Relaxed structures from a DFT study of the B20 CoSi(001) / 7 atomic planes of Ti-terminated rock-salt TiN(111) / B20 CoSi(001) junction

They can include metastable forms and reference structures, such as a clean host or a free molecule. Learned potentials proposed many of the starting structures, and made any amorphous part.

The stack (Co100N36Si100Ti48), relaxed in r2SCAN under constraints:
284
Lattice="6.1268 0 0 -3.0634 15.5127 0 0 0 44" pbc="T T F"
Co 4.593 0.258 6.5
Co 1.529 3.361 6.5
Co 4.593 6.463 6.5
Co 1.529 9.566 6.5
Co -1.534 12.669 6.5
Si 3.638 2.454 6.55
Si 0.574 5.556 6.55
Si 3.638 8.659 6.55
Si 0.574 11.761 6.55
Si -2.489 14.864 6.55
Co 2.17 0.901 7.418
Si -0.002 1.873 7.373
Co 5.233 4.003 7.418
Si 3.061 4.975 7.373
Co 2.17 7.106 7.418
Si -0.002 8.078 7.373
Co -0.894 10.209 7.418
Si 3.061 11.18 7.373
Co 2.17 13.311 7.418
Si -0.002 14.283 7.373
Co 3.066 3.1 8.7
Co 0.002 6.203 8.7
Co 3.066 9.305 8.7
Co 0.002 12.408 8.7
Co -3.061 15.511 8.7
Si 4.021 0.905 8.75
Si 0.958 4.007 8.75
Si 4.021 7.11 8.75
Si 0.958 10.213 8.75
Si -2.106 13.315 8.75
Si 1.534 1.486 9.572
Co 5.489 2.458 9.617
Si 4.597 4.589 9.572
Co 2.425 5.56 9.617
Si 1.534 7.691 9.572
Co -0.638 8.663 9.617
Si -1.53 10.794 9.572
Co 2.425 11.765 9.617
Si 1.534 13.896 9.572
Co -0.638 14.868 9.617
Co 4.58 0.242 10.905
Si 3.632 2.447 10.938
Co 1.527 3.362 10.895
Si 0.57 5.559 10.936
Co 4.589 6.472 10.896
Co 1.531 9.584 10.914
Co -1.539 12.666 10.923
Si 3.636 8.683 10.959
Si 0.573 11.772 10.98
Si -2.493 14.841 10.959
Si 0.002 1.86 11.748
Co 2.172 0.889 11.803
Co 5.237 3.999 11.784
Si 3.06 4.978 11.753
Co 2.17 7.116 11.797
Si 0.003 8.092 11.757
Co -0.889 10.227 11.839
Si 3.065 11.195 11.807
Co 2.174 13.297 11.849
Si -0.013 14.269 11.802
Co 0.011 0.004 13.07
Si 4.012 0.896 13.138
Co 3.063 3.114 13.069
Si 0.953 4.019 13.145
Co 0.017 6.217 13.057
Si 4.012 7.112 13.12
Co 3.07 9.342 13.123
Si 0.955 10.241 13.22
Co -0.012 12.42 13.156
Si -2.121 13.312 13.278
Si 1.524 1.501 13.933
Si 4.605 4.581 13.911
Si 1.546 7.703 13.946
Co 5.497 2.458 13.954
Co 2.403 5.561 13.989
Co -0.632 8.648 13.958
Si -1.498 10.811 14.047
Si 1.527 13.881 14.002
Co 2.416 11.767 14.125
Co -0.685 14.89 14.071
Co 4.649 0.237 15.225
Co 4.586 6.384 15.21
Co 1.554 3.37 15.289
Si 3.704 2.499 15.361
Si 3.663 8.617 15.37
Co 1.565 9.539 15.369
Si 0.606 5.51 15.491
Co -1.501 12.64 15.533
Si 0.589 11.706 15.711
Si -2.454 14.854 15.787
Si -0.034 7.843 15.989
Co 2.232 1.052 16.112
Si -0.009 1.768 16.06
Co 5.269 3.97 16.126
Si 3.123 4.901 16.124
Co 2.173 7.054 16.155
Co -0.812 9.983 16.208
Si 3.175 11.029 16.216
Si 0.023 14.463 16.199
Co 2.077 13.288 16.26
Ti 4.815 0.328 18.035
Ti 3.306 3.023 18.039
Ti 4.825 5.619 18.056
Ti 3.322 8.29 18.079
Ti 1.764 0.346 18.246
Ti 0.245 2.997 18.195
Ti 1.786 5.641 18.184
Ti 1.72 10.826 18.237
Ti 0.286 8.29 18.314
Ti -1.313 10.827 18.302
Ti 0.256 13.286 18.321
Ti 3.328 13.327 18.254
N 1.802 3.869 19.238
N 0.22 1.249 19.306
N 3.315 1.253 19.271
N 4.829 3.878 19.252
N 0.228 6.493 19.262
N 3.314 6.501 19.26
N 1.832 9.084 19.33
N -1.305 9.088 19.371
N 0.23 11.621 19.441
N 3.273 11.649 19.437
N -1.282 14.177 19.409
N 1.786 14.198 19.376
Ti 4.826 2.119 20.437
Ti 3.32 4.714 20.444
Ti 1.782 2.157 20.48
Ti 0.237 4.744 20.453
Ti -1.285 7.317 20.481
Ti 1.798 7.339 20.496
Ti 0.256 9.911 20.593
Ti 3.287 9.9 20.562
Ti -1.294 12.497 20.641
Ti 1.772 12.474 20.602
Ti -2.832 15.078 20.564
Ti 0.247 15.064 20.566
N 0.246 2.999 21.7
N 3.311 3 21.693
N 1.775 5.593 21.692
N 4.842 5.596 21.689
N 1.771 0.42 21.781
N 4.841 0.428 21.767
N 0.242 8.177 21.774
N 3.309 8.183 21.759
N -1.292 10.761 21.847
N 1.775 10.765 21.844
N 3.303 13.358 21.844
N 0.24 13.358 21.851
Ti 1.774 3.892 22.941
Ti 4.846 3.858 22.893
Ti 3.294 6.443 22.939
Ti 0.254 1.284 22.989
Ti 3.3 1.289 22.981
Ti 0.268 6.46 22.969
Ti -1.289 9.041 23.045
Ti 1.755 9.024 23.044
Ti 0.23 11.642 23.097
Ti 3.308 11.612 23.084
Ti -1.274 14.24 23.101
Ti 1.768 14.204 23.07
N 4.829 2.18 24.145
N 0.276 4.716 24.099
N 3.315 4.745 24.093
N 1.763 2.163 24.175
N -1.266 7.272 24.153
N 1.726 7.273 24.206
N -2.799 15.113 24.232
N 0.237 9.858 24.275
N 3.312 9.865 24.269
N -1.281 12.471 24.288
N 1.752 12.484 24.305
N 0.238 15.112 24.269
Ti 3.29 3.089 25.206
Ti 4.864 5.537 25.21
Ti 3.278 8.054 25.217
Ti 4.849 0.5 25.318
Ti 0.23 3.051 25.295
Ti 1.824 5.54 25.333
Ti 3.312 13.348 25.347
Ti 1.755 10.709 25.385
Ti 1.796 0.519 25.515
Ti 0.231 8.059 25.45
Ti -1.285 10.711 25.479
Ti 0.238 13.339 25.469
Co 1.459 3.102 27.28
Si 0.301 5.414 27.32
Co 4.319 6.437 27.308
Si 3.491 1.964 27.374
Co 1.345 9.341 27.368
Si 0.375 11.534 27.422
Co -1.742 12.447 27.42
Si 3.549 8.593 27.517
Si -2.632 14.641 27.462
Co 1.283 15.363 27.459
Si -0.167 1.564 27.769
Si 2.896 4.738 27.852
Co 5.028 3.719 27.988
Si 2.84 10.957 28.072
Co 1.946 6.889 28.154
Si -0.22 7.887 28.165
Co 1.944 13.047 28.245
Si -0.279 13.997 28.161
Co 1.938 0.635 28.32
Co -1.08 10.039 28.336
Co 2.875 2.907 29.445
Si 0.73 3.775 29.45
Co -0.248 5.976 29.473
Si 3.802 0.703 29.603
Si 3.755 6.897 29.563
Co 2.821 9.115 29.573
Si 0.744 10.011 29.61
Co -0.222 12.199 29.587
Si -2.347 13.105 29.6
Co 2.826 15.33 29.552
Si 4.375 4.377 30.283
Si 1.284 1.306 30.378
Co 5.253 2.273 30.421
Co 2.169 5.338 30.382
Si 1.293 7.471 30.353
Co -0.882 8.443 30.446
Si -1.77 10.598 30.428
Si 1.306 13.705 30.38
Co 2.189 11.564 30.462
Co -0.883 14.659 30.473
Co 4.362 0.06 31.735
Si 3.408 2.265 31.746
Co 1.299 3.165 31.688
Si 0.342 5.336 31.737
Co 4.361 6.233 31.692
Co 1.295 9.344 31.74
Co -1.769 12.468 31.749
Si 3.404 8.434 31.777
Si 0.345 11.55 31.79
Si -2.724 14.667 31.777
Co 1.941 0.714 32.625
Si -0.234 1.681 32.579
Co 5.003 3.804 32.618
Si 2.828 4.763 32.556
Co 1.934 6.885 32.621
Si -0.236 7.858 32.584
Co -1.129 9.993 32.64
Si 2.827 10.976 32.601
Co 1.936 13.112 32.637
Si -0.232 14.086 32.601
Co 2.836 2.893 33.916
Co -0.228 5.995 33.916
Co 2.836 9.098 33.916
Co -0.228 12.2 33.916
Co 2.836 15.303 33.916
Si 3.791 0.697 33.967
Si 0.728 3.8 33.967
Si 3.791 6.902 33.967
Si 0.728 10.005 33.967
Si -2.336 13.107 33.967
Si 1.304 1.279 34.789
Co 5.259 2.25 34.834
Si 4.367 4.381 34.789
Co 2.196 5.353 34.834
Si 1.304 7.484 34.789
Co -0.868 8.455 34.834
Si -1.759 10.586 34.789
Co 2.196 11.558 34.834
Si 1.304 13.689 34.789
Co -0.868 14.66 34.834
Co 4.363 0.051 36.116
Co 1.3 3.153 36.116
Co 4.363 6.256 36.116
Co 1.3 9.358 36.116
Co -1.764 12.461 36.116
Si 3.408 2.246 36.167
Si 0.344 5.349 36.167
Si 3.408 8.451 36.167
Si 0.344 11.554 36.167
Si -2.719 14.656 36.167
Co 1.94 0.693 37.034
Si -0.232 1.665 36.989
Co 5.003 3.796 37.034
Si 2.831 4.767 36.989
Co 1.94 6.898 37.034
Si -0.232 7.87 36.989
Co -1.123 10.001 37.034
Si 2.831 10.973 36.989
Co 1.94 13.103 37.034
Si -0.232 14.075 36.989

The stack (Co100N36Si100Ti48), relaxed in r2SCAN under constraints:
284
Lattice="6.1268 0 0 -3.0634 15.5127 0 0 0 44" pbc="T T F"
Co 4.593 0.258 6.5
Co 1.529 3.361 6.5
Co 4.593 6.463 6.5
Co 1.529 9.566 6.5
Co -1.534 12.669 6.5
Si 3.638 2.454 6.55
Si 0.574 5.556 6.55
Si 3.638 8.659 6.55
Si 0.574 11.761 6.55
Si -2.489 14.864 6.55
Co 2.17 0.901 7.418
Si -0.002 1.873 7.373
Co 5.233 4.003 7.418
Si 3.061 4.975 7.373
Co 2.17 7.106 7.418
Si -0.002 8.078 7.373
Co -0.894 10.209 7.418
Si 3.061 11.18 7.373
Co 2.17 13.311 7.418
Si -0.002 14.283 7.373
Co 3.066 3.1 8.7
Co 0.002 6.203 8.7
Co 3.066 9.305 8.7
Co 0.002 12.408 8.7
Co -3.061 15.511 8.7
Si 4.021 0.905 8.75
Si 0.958 4.007 8.75
Si 4.021 7.11 8.75
Si 0.958 10.213 8.75
Si -2.106 13.315 8.75
Si 1.534 1.486 9.572
Co 5.489 2.458 9.617
Si 4.597 4.589 9.572
Co 2.425 5.56 9.617
Si 1.534 7.691 9.572
Co -0.638 8.663 9.617
Si -1.53 10.794 9.572
Co 2.425 11.765 9.617
Si 1.534 13.896 9.572
Co -0.638 14.868 9.617
Co 4.588 0.267 10.9
Co 1.529 3.375 10.916
Co 4.586 6.457 10.919
Co 1.524 9.558 10.903
Si 0.571 11.762 10.94
Co -1.534 12.673 10.898
Si -2.493 14.868 10.943
Si 3.635 2.478 10.963
Si 0.572 5.559 10.975
Si 3.636 8.643 10.955
Co 2.167 0.915 11.804
Si 0.001 1.887 11.765
Co 5.234 4.017 11.841
Si 3.061 4.983 11.805
Co 2.175 7.092 11.833
Si -0.008 8.064 11.783
Co -0.889 10.205 11.799
Si 3.069 11.174 11.755
Co 2.177 13.307 11.793
Si -0.004 14.288 11.759
Co 0.015 0.015 13.067
Si 4.008 0.913 13.127
Co 3.059 3.138 13.135
Co -0.011 6.206 13.138
Co 3.083 9.314 13.078
Si 0.96 10.222 13.132
Co 0.004 12.422 13.08
Si 0.947 4.032 13.237
Si 4.007 7.093 13.24
Si -2.11 13.318 13.163
Si -1.519 10.815 13.938
Si 1.54 13.886 13.919
Si 1.544 1.507 13.963
Co 5.488 2.446 13.976
Si 4.616 4.601 14.05
Si 1.527 7.686 13.964
Co -0.658 8.672 14.003
Co 2.443 11.767 13.989
Co -0.666 14.871 13.99
Co 2.401 5.574 14.125
Co 4.582 0.183 15.206
Co 1.605 9.556 15.209
Co -1.519 12.659 15.335
Si 3.651 2.43 15.399
Co 1.541 3.349 15.42
Si 0.656 11.787 15.412
Co 4.6 6.43 15.486
Si -2.477 14.815 15.477
Si 3.692 8.648 15.601
Si 0.57 5.515 15.751
Si -0.03 1.637 16.006
Si 0.015 8.194 16.116
Co -0.767 10.275 16.067
Si 3.129 11.025 16.118
Si 0.019 14.226 16.108
Co 2.192 0.848 16.165
Co 5.263 3.795 16.233
Si 3.119 4.895 16.241
Co 2.078 7.142 16.215
Co 2.175 13.278 16.164
Ti 1.581 9.757 18.003
Ti 3.173 2.134 18.137
Ti 0.079 12.432 18.056
Ti 1.622 15.015 18.086
Ti 1.602 4.67 18.249
Ti 3.197 7.175 18.235
Ti -1.461 9.769 18.191
Ti 3.139 12.431 18.202
Ti -1.429 15.01 18.189
Ti 0.183 2.136 18.345
Ti 4.703 4.662 18.31
Ti 0.108 7.131 18.307
N 1.612 11.53 19.213
N 4.704 1.251 19.284
N 0.1 8.919 19.321
N 3.115 8.931 19.288
N -1.439 11.524 19.26
N 0.113 14.162 19.292
N 3.148 14.166 19.294
N 1.672 1.214 19.365
N 0.096 3.818 19.443
N 3.164 3.799 19.406
N 1.674 6.357 19.407
N 4.694 6.361 19.425
Ti 0.102 10.685 20.433
Ti 1.618 13.288 20.442
Ti 0.091 0.343 20.526
Ti 3.186 0.381 20.499
Ti 1.641 8.109 20.53
Ti 3.14 10.667 20.468
Ti -1.42 13.287 20.465
Ti 1.648 2.94 20.605
Ti 4.701 2.94 20.598
Ti 0.111 5.516 20.621
Ti 3.178 5.521 20.615
Ti -1.435 8.09 20.559
N -1.432 9.831 21.726
N 1.628 9.829 21.721
N 0.092 12.413 21.682
N 3.161 12.42 21.686
N -1.433 15.008 21.741
N 1.627 15.001 21.734
N 0.107 2.074 21.819
N 3.17 2.07 21.812
N 0.106 7.246 21.82
N 3.168 7.246 21.815
N 1.643 4.661 21.862
N 4.701 4.655 21.859
Ti -1.439 11.555 22.928
Ti 1.621 11.561 22.917
Ti 0.088 14.131 22.944
Ti 3.162 14.139 22.943
Ti 4.705 1.222 23.028
Ti 0.088 8.964 23.009
Ti 3.172 8.986 22.979
Ti 1.614 1.183 23.056
Ti 0.113 3.784 23.111
Ti 3.155 3.786 23.085
Ti 1.631 6.392 23.108
Ti 4.722 6.404 23.082
N 0.058 10.722 24.137
N 3.174 10.718 24.109
N 1.631 13.241 24.091
N -1.428 13.266 24.127
N 3.132 0.344 24.194
N -1.38 8.152 24.249
N 1.634 8.163 24.22
N 0.099 0.306 24.271
N 1.62 2.911 24.265
N 4.714 2.907 24.267
N 0.115 5.549 24.337
N 3.171 5.56 24.289
Ti 1.625 9.958 25.212
Ti 3.159 12.415 25.215
Ti 1.567 14.913 25.197
Ti 3.2 7.321 25.347
Ti -1.457 9.914 25.32
Ti 0.133 12.408 25.333
Ti 3.157 2.051 25.385
Ti 4.713 4.641 25.357
Ti -1.423 14.914 25.405
Ti 0.11 2.038 25.47
Ti 1.65 4.651 25.46
Ti 0.163 7.328 25.552
Co -0.356 9.961 27.331
Si -1.447 12.253 27.312
Co 2.56 13.344 27.296
Co 2.568 0.766 27.369
Co -0.45 3.841 27.4
Si 4.697 6.093 27.419
Si 1.688 8.926 27.428
Si 4.783 0.013 27.5
Si 1.677 2.929 27.454
Co 2.501 6.828 27.477
Si 1.114 11.634 27.834
Si 4.115 8.505 27.938
Co 3.231 10.652 28.037
Si 4.115 2.373 28.103
Si 0.968 5.412 28.123
Co 0.157 13.797 28.112
Si -2.029 14.797 28.131
Co 3.214 4.472 28.231
Co 0.175 1.439 28.342
Co 0.125 7.548 28.335
Co 1.068 9.834 29.484
Si -1.064 10.7 29.481
Co -2.038 12.893 29.46
Si 1.955 13.807 29.548
Co 4.071 0.513 29.565
Si 1.993 1.416 29.624
Co 1.041 3.614 29.585
Si 5.044 4.513 29.588
Co 4.077 6.727 29.56
Si 1.978 7.621 29.632
Si 2.576 11.304 30.3
Si -0.508 14.387 30.341
Si 5.615 2.002 30.428
Si 2.563 5.11 30.381
Si -0.522 8.22 30.397
Co 3.453 9.189 30.427
Co 0.373 12.266 30.394
Co -2.688 15.352 30.441
Co 3.451 2.971 30.459
Co 0.367 6.06 30.481
Co 2.555 0.747 31.741
Co -0.51 3.872 31.749
Co 2.558 6.975 31.745
Co -0.505 10.086 31.705
Si -1.459 12.26 31.742
Co 2.561 13.156 31.695
Si 1.605 2.956 31.793
Si 4.661 6.068 31.787
Si 1.606 9.185 31.76
Si 1.6 15.353 31.777
Co 0.131 1.399 32.642
Si 4.086 2.381 32.603
Co 3.195 4.515 32.642
Si 1.027 5.49 32.606
Co 0.136 7.631 32.635
Si 4.088 8.6 32.588
Co 3.201 10.725 32.624
Si 1.026 11.686 32.566
Co 0.132 13.808 32.626
Si -2.039 14.777 32.586
Co 4.096 0.505 33.923
Co 1.033 3.607 33.923
Co 4.096 6.71 33.923
Co 1.033 9.813 33.923
Co -2.031 12.915 33.923
Si 1.988 1.412 33.973
Si 5.051 4.515 33.973
Si 1.988 7.617 33.973
Si -1.075 10.72 33.973
Si 1.988 13.822 33.973
Si 5.628 1.993 34.795
Co 3.456 2.965 34.84
Si 2.564 5.096 34.795
Co 0.392 6.068 34.84
Si -0.499 8.198 34.795
Co 3.456 9.17 34.84
Si 2.564 11.301 34.795
Co 0.392 12.273 34.84
Si -0.499 14.403 34.795
Co -2.671 15.375 34.84
Co 2.56 0.765 36.123
Co -0.503 3.868 36.123
Co 2.56 6.971 36.123
Co -0.503 10.073 36.123
Co 2.56 13.176 36.123
Si 1.605 2.961 36.173
Si 4.668 6.064 36.173
Si 1.605 9.166 36.173
Si -1.459 12.269 36.173
Si 1.605 15.371 36.173
Co 0.137 1.408 37.04
Si 4.092 2.38 36.995
Co 3.2 4.511 37.04
Si 1.028 5.482 36.995
Co 0.137 7.613 37.04
Si 4.092 8.585 36.995
Co 3.2 10.716 37.04
Si 1.028 11.687 36.995
Co 0.137 13.818 37.04
Si -2.035 14.79 36.995

The stack (Co100N36Si100Ti48), relaxed in r2SCAN under constraints:
284
Lattice="6.1268 0 0 -3.0634 15.5127 0 0 0 44" pbc="T T F"
Co 4.593 0.258 6.5
Co 1.529 3.361 6.5
Co 4.593 6.463 6.5
Co 1.529 9.566 6.5
Co -1.534 12.669 6.5
Si 3.638 2.454 6.55
Si 0.574 5.556 6.55
Si 3.638 8.659 6.55
Si 0.574 11.761 6.55
Si -2.489 14.864 6.55
Co 2.17 0.901 7.418
Si -0.002 1.873 7.373
Co 5.233 4.003 7.418
Si 3.061 4.975 7.373
Co 2.17 7.106 7.418
Si -0.002 8.078 7.373
Co -0.894 10.209 7.418
Si 3.061 11.18 7.373
Co 2.17 13.311 7.418
Si -0.002 14.283 7.373
Co 3.066 3.1 8.7
Co 0.002 6.203 8.7
Co 3.066 9.305 8.7
Co 0.002 12.408 8.7
Co -3.061 15.511 8.7
Si 4.021 0.905 8.75
Si 0.958 4.007 8.75
Si 4.021 7.11 8.75
Si 0.958 10.213 8.75
Si -2.106 13.315 8.75
Si 1.534 1.486 9.572
Co 5.489 2.458 9.617
Si 4.597 4.589 9.572
Co 2.425 5.56 9.617
Si 1.534 7.691 9.572
Co -0.638 8.663 9.617
Si -1.53 10.794 9.572
Co 2.425 11.765 9.617
Si 1.534 13.896 9.572
Co -0.638 14.868 9.617
Co 4.587 0.255 10.921
Co 1.518 3.348 10.904
Si 0.569 5.553 10.939
Co 4.591 6.466 10.896
Si 3.633 8.662 10.939
Co 1.524 9.574 10.898
Co -1.534 12.684 10.914
Si 3.634 2.433 10.956
Si 0.572 11.783 10.96
Si -2.491 14.872 10.977
Si 3.065 4.967 11.75
Co 2.174 0.887 11.841
Si -0.012 1.859 11.797
Co 5.235 3.996 11.801
Co 2.173 7.103 11.79
Si -0.005 8.082 11.757
Co -0.896 10.217 11.8
Si 3.064 11.192 11.759
Co 2.173 13.326 11.837
Si 0.001 14.294 11.803
Co 3.077 3.11 13.067
Si 0.952 4.008 13.134
Co 0 6.221 13.075
Co 3.076 9.319 13.062
Si 0.945 10.212 13.126
Co 0.004 12.441 13.123
Co 6.114 0.005 13.151
Si 4.016 7.122 13.153
Si -2.112 13.338 13.216
Si 4.006 0.898 13.266
Si 4.591 4.608 13.932
Si 1.538 7.685 13.921
Si 1.528 1.475 13.983
Co 5.448 2.477 14.044
Co 2.435 5.567 13.965
Co -0.665 8.664 13.999
Si -1.523 10.801 13.952
Co 2.426 11.746 13.964
Si 1.563 13.909 14.044
Co -0.647 14.868 14.113
Co 1.595 3.345 15.21
Co 1.516 9.487 15.22
Co 4.617 6.473 15.302
Si 0.648 5.604 15.384
Si 0.593 11.717 15.379
Co -1.506 12.639 15.363
Co 4.615 0.229 15.525
Si 3.663 8.613 15.5
Si 3.671 2.445 15.746
Si -2.483 14.805 15.689
Si 3.025 10.945 16.004
Co -0.81 4.133 16.082
Si 3.077 4.865 16.075
Si 0.045 8.013 16.145
Co 2.072 0.875 16.227
Si 0.024 2.046 16.162
Co 2.2 7.079 16.151
Co -0.899 10.159 16.172
Co 2.246 13.085 16.21
Si 0.096 14.129 16.205
Ti 1.698 3.47 18.012
Ti 0.192 6.154 18.059
Ti 1.713 8.746 18.094
Ti 0.219 11.383 18.105
Ti 3.284 0.917 18.215
Ti 4.755 3.492 18.211
Ti 3.244 6.145 18.211
Ti -1.321 8.757 18.213
Ti -1.382 13.913 18.218
Ti 0.213 0.87 18.279
Ti 3.297 11.387 18.344
Ti 1.707 13.918 18.292
N 1.736 1.804 19.322
N 4.799 1.782 19.349
N 0.194 4.389 19.254
N 3.223 4.39 19.304
N -1.322 7.003 19.269
N 1.715 7.013 19.288
N 0.201 9.614 19.304
N 3.245 9.602 19.301
N -1.276 12.179 19.342
N 1.711 12.185 19.387
N -2.875 14.716 19.408
N 0.164 14.746 19.411
Ti 1.71 5.246 20.449
Ti 0.195 2.682 20.491
Ti 3.247 2.693 20.501
Ti 4.793 5.287 20.468
Ti 0.201 7.833 20.489
Ti 3.25 7.871 20.529
Ti -1.316 10.443 20.54
Ti 1.725 10.423 20.539
Ti 1.724 0.075 20.551
Ti 4.792 0.097 20.588
Ti 0.179 13.003 20.568
Ti 3.274 13.017 20.594
N 4.781 3.549 21.715
N 1.725 3.551 21.709
N 0.188 6.132 21.717
N 3.253 6.132 21.729
N 0.193 0.954 21.771
N 3.257 0.955 21.769
N -1.338 8.71 21.769
N 1.724 8.712 21.769
N 0.198 11.29 21.809
N 3.262 11.291 21.82
N -1.33 13.875 21.823
N 1.725 13.872 21.827
Ti 1.725 1.809 22.945
Ti 0.175 4.401 22.939
Ti 4.786 1.841 22.989
Ti 3.278 4.42 22.968
Ti -1.357 6.984 23.004
Ti 1.727 6.996 22.988
Ti 0.196 9.551 23.007
Ti 3.251 9.588 23.049
Ti 0.202 14.734 23.043
Ti -1.344 12.14 23.075
Ti 1.742 12.174 23.082
Ti -2.875 14.736 23.05
N 0.194 2.711 24.126
N 3.287 2.681 24.125
N 1.746 5.239 24.139
N 1.712 0.124 24.196
N 4.778 0.108 24.223
N 4.735 5.241 24.196
N 0.198 7.821 24.23
N 3.251 7.809 24.232
N 0.225 13.037 24.231
N -1.353 10.416 24.27
N 1.734 10.403 24.251
N 3.256 13.039 24.28
Ti 0.172 1.053 25.245
Ti 1.747 3.51 25.22
Ti 0.167 6.022 25.189
Ti 3.237 1.011 25.328
Ti 0.206 11.267 25.329
Ti -1.308 13.933 25.341
Ti 4.83 3.515 25.356
Ti 3.238 6.032 25.425
Ti -1.362 8.657 25.356
Ti 1.731 8.653 25.437
Ti 3.253 11.27 25.447
Ti 1.749 13.955 25.535
Co 4.436 1.056 27.308
Si 3.287 3.361 27.331
Co 1.166 4.384 27.305
Co 4.322 7.291 27.351
Si 3.357 9.477 27.402
Co 1.233 10.389 27.398
Si 0.323 12.594 27.448
Si -2.727 15.43 27.403
Si 0.394 6.541 27.504
Co -1.883 13.326 27.476
Si -0.256 15.03 27.793
Si -0.256 2.694 27.879
Co 1.875 1.674 27.999
Si -0.31 8.906 28.066
Si 2.686 11.943 28.14
Co 4.924 4.846 28.162
Si 2.756 5.838 28.153
Co -1.211 10.995 28.235
Co 1.897 7.986 28.325
Co 1.842 14.09 28.331
Co 5.848 0.857 29.464
Si 3.702 1.727 29.464
Co 2.724 3.931 29.475
Si 0.604 4.85 29.565
Co -0.332 7.065 29.564
Si 3.719 7.962 29.602
Co 2.753 10.149 29.575
Si 0.627 11.052 29.589
Co -0.33 13.276 29.553
Si -2.421 14.163 29.615
Si 1.223 2.329 30.291
Co 2.1 0.222 30.426
Co 5.145 3.291 30.386
Si 4.266 5.424 30.354
Co 2.092 6.395 30.443
Si 1.206 8.549 30.419
Si -1.85 11.652 30.374
Si 1.191 14.764 30.385
Co -0.963 9.513 30.455
Co 2.086 12.603 30.473
Co 4.271 1.116 31.694
Si 3.316 3.288 31.739
Co 1.208 4.186 31.694
Co 4.269 7.296 31.737
Co 1.205 10.416 31.744
Co -1.855 13.519 31.737
Si 0.254 0.214 31.751
Si 0.251 6.388 31.775
Si 3.318 9.501 31.785
Si 0.248 12.613 31.777
Co 1.849 1.755 32.619
Si -0.325 2.715 32.559
Co 4.908 4.838 32.621
Si 2.738 5.811 32.584
Co 1.844 7.945 32.637
Si -0.327 8.926 32.597
Co -1.218 11.061 32.635
Si 2.741 12.034 32.6
Co 1.849 14.174 32.627
Si -0.325 15.143 32.581
Co 5.809 0.843 33.916
Co 2.746 3.946 33.916
Co -0.318 7.048 33.916
Co 2.746 10.151 33.916
Co -0.318 13.254 33.916
Si 3.701 1.75 33.966
Si 0.637 4.853 33.966
Si 3.701 7.956 33.966
Si 0.637 11.058 33.966
Si -2.426 14.161 33.966
Co 2.105 0.201 34.834
Si 1.214 2.332 34.789
Co 5.169 3.303 34.834
Si 4.277 5.434 34.789
Co 2.105 6.406 34.834
Si 1.214 8.537 34.789
Co -0.958 9.508 34.834
Si -1.85 11.639 34.789
Co 2.105 12.611 34.834
Si 1.214 14.742 34.789
Co 4.273 1.104 36.116
Co 1.209 4.206 36.116
Co 4.273 7.309 36.116
Co 1.209 10.412 36.116
Co -1.854 13.514 36.116
Si 0.254 0.197 36.166
Si 3.318 3.299 36.166
Si 0.254 6.402 36.166
Si 3.318 9.505 36.166
Si 0.254 12.607 36.166
Co 1.85 1.746 37.034
Si -0.322 2.718 36.989
Co 4.913 4.849 37.034
Si 2.741 5.821 36.989
Co 1.85 7.952 37.034
Si -0.322 8.923 36.989
Co -1.214 11.054 37.034
Si 2.741 12.026 36.989
Co 1.85 14.157 37.034
Si -0.322 15.128 36.989
